Relaxed point defects in ScTi2Al3 (Cmmm)

Each is one defect in a periodic cell, named by the atoms that it adds and removes. Nearby atoms may have rearranged, and its site needn't be the most stable one. Unless it was free, the lattice is the bulk crystal's, which may come from another functional.

One Sc vacancy (Al27Sc8Ti18), relaxed in PBEsol:
53
Lattice="6.1032 -6.0845 -4.0666 12.2063 0 -8.1332 12.2063 0 4.0666" pbc="T T T"
Ti 16.304 -4.029 -8.237
Ti 20.34 -4.01 -8.232
Ti 12.206 -4.029 -8.133
Ti 14.199 -2.068 -8.136
Ti 18.333 -2.088 -8.108
Al 10.233 0 -6.171
Al 14.186 0 -6.179
Al 10.18 -4.01 -6.093
Al 14.27 -4.028 -6.118
Al 18.309 -4.028 -6.1
Al 22.349 -4.028 -6.082
Al 26.439 -4.01 -6.107
Al 12.217 -2.065 -6.146
Al 16.276 -2.115 -6.126
Al 20.343 -2.115 -6.073
Al 24.402 -2.065 -6.053
Ti 10.201 -2.055 -4.17
Ti 14.237 -2.074 -4.166
Ti 8.096 -4.017 -4.07
Ti 6.103 -2.056 -4.067
Ti 18.286 -2.088 -4.092
Ti 22.42 -2.068 -4.063
Sc 8.153 0 -4.095
Sc 12.219 0 -4.072
Sc 16.248 0 -4.092
Sc 20.329 0 -4.065
Ti 12.229 -3.997 -4.042
Ti 16.279 -4.01 -3.968
Ti 20.315 -4.029 -3.963
Al 6.114 -4.019 -2.08
Al 10.173 -3.97 -2.06
Al 8.166 -2.057 -2.051
Al 14.24 -3.97 -2.007
Al 18.299 -4.019 -1.987
Al 4.077 -2.075 -2.026
Al 12.206 -2.057 -2.033
Al 16.246 -2.057 -2.015
Al 20.335 -2.075 -2.04
Al 6.132 0 -2.031
Al 10.177 0 -2.044
Al 14.236 0 -2.023
Al 18.281 0 -2.035
Ti 12.183 -3.997 -0.025
Ti 16.317 -4.017 0.003
Sc 4.084 0 -0.001
Sc 8.165 0 0.025
Sc 12.193 0 0.005
Sc 16.259 0 0.029
Ti 10.176 -2.074 0.099
Ti 14.212 -2.055 0.104
Al 6.103 0 2.033
Al 10.227 0 2.113
Al 14.18 0 2.104

One Ti vacancy (Al27Sc9Ti17), relaxed in PBEsol:
53
Lattice="6.1032 -6.0845 -4.0666 12.2063 0 -8.1332 12.2063 0 4.0666" pbc="T T T"
Al 20.345 -6.069 -10.193
Sc 18.314 -6.079 -8.162
Ti 16.269 -4.032 -8.228
Ti 20.334 -3.992 -8.235
Ti 12.206 -4.039 -8.133
Ti 14.231 -2.102 -8.108
Ti 18.313 -2.091 -8.068
Al 24.398 -6.048 -6.157
Al 16.266 -6.071 -6.109
Al 20.353 -6.071 -6.091
Al 14.255 -4.051 -6.106
Al 22.364 -4.051 -6.093
Al 10.192 -4.026 -6.096
Al 18.309 -4.043 -6.1
Al 26.427 -4.026 -6.104
Al 12.202 -2.091 -6.115
Al 16.272 -2.123 -6.112
Al 20.347 -2.123 -6.087
Al 24.416 -2.091 -6.085
Al 10.145 -0.001 -6.119
Al 12.221 -6.048 -6.043
Sc 6.103 -6.06 -4.067
Ti 8.14 -3.946 -4.065
Ti 10.166 -2.06 -4.114
Ti 14.241 -2.081 -4.139
Ti 18.306 -2.091 -4.132
Ti 22.388 -2.102 -4.092
Sc 8.05 -0.083 -4.079
Sc 16.264 -0.003 -4.085
Sc 20.329 -0.002 -4.074
Sc 18.305 -6.079 -4.038
Ti 12.216 -3.974 -4.01
Ti 16.285 -3.992 -3.965
Ti 20.35 -4.032 -3.971
Al 6.102 -3.942 -2.08
Al 20.362 -2.069 -2.067
Al 16.248 -2.048 -2.054
Al 12.206 -6.074 -2.033
Al 16.274 -6.069 -2.006
Al 10.169 -3.975 -2.043
Al 14.244 -3.975 -2.024
Al 18.31 -3.942 -1.987
Al 4.051 -2.069 -1.999
Al 8.165 -2.048 -2.013
Al 12.206 -2.032 -2.033
Ti 12.197 -3.974 -0.057
Ti 16.273 -3.946 -0.002
Ti 14.246 -2.06 0.047
Sc 16.363 -0.083 0.013
Sc 4.084 -0.002 0.008
Sc 8.149 -0.003 0.019
Ti 10.172 -2.081 0.073
Al 14.268 -0.001 2.052

One Al vacancy (Al26Sc9Ti18), relaxed in PBEsol:
53
Lattice="6.1032 -6.0845 -4.0666 12.2063 0 -8.1332 12.2063 0 4.0666" pbc="T T T"
Ti 16.297 -4.042 -8.206
Ti 20.335 -3.906 -8.135
Ti 14.25 -2.179 -8.131
Ti 18.288 -2.043 -8.061
Sc 12.303 0 -8.024
Al 14.241 -4.08 -6.1
Al 10.184 -4.038 -6.085
Al 18.298 -4.038 -6.114
Al 22.363 -4.021 -6.122
Al 26.449 -4.009 -6.132
Al 12.212 -2.193 -6.106
Al 16.269 -2.193 -6.094
Al 20.342 -2.075 -6.067
Al 24.428 -2.063 -6.078
Al 10.171 0 -6.13
Al 18.311 0 -6.07
Sc 12.281 0 -4.184
Sc 16.179 0 -4.175
Ti 20.344 -4.014 -4.067
Ti 24.404 -4.049 -4.131
Ti 8.147 -3.906 -4.064
Ti 14.231 -2.179 -4.069
Ti 18.276 -2.093 -4.076
Ti 22.412 -2.093 -4.057
Ti 10.193 -2.043 -4.139
Sc 8.124 0 -4.118
Sc 20.344 0 -4.067
Ti 12.185 -4.042 -3.994
Ti 16.284 -4.049 -4.002
Al 16.26 -2.063 -2.055
Al 20.346 -2.075 -2.066
Al 10.197 0 -2.057
Al 14.235 0 -2.088
Al 18.253 0 -2.088
Al 14.238 -4.009 -2.001
Al 18.325 -4.021 -2.012
Al 6.109 -3.892 -2.039
Al 10.166 -3.892 -2.027
Al 4.08 -2.047 -2.019
Al 8.138 -2.005 -2.033
Al 12.195 -2.047 -2.048
Al 6.078 0 -2.009
Ti 18.301 -2.035 -0.064
Ti 12.173 -3.991 -0.009
Ti 16.308 -3.991 0.009
Ti 14.241 -2.07 0
Sc 12.224 0 0.013
Sc 16.257 0 -0.013
Ti 10.181 -2.035 0.064
Sc 3.994 0 0.117
Sc 8.151 0 0.051
Al 10.228 0 2.088
Al 14.247 0 2.088
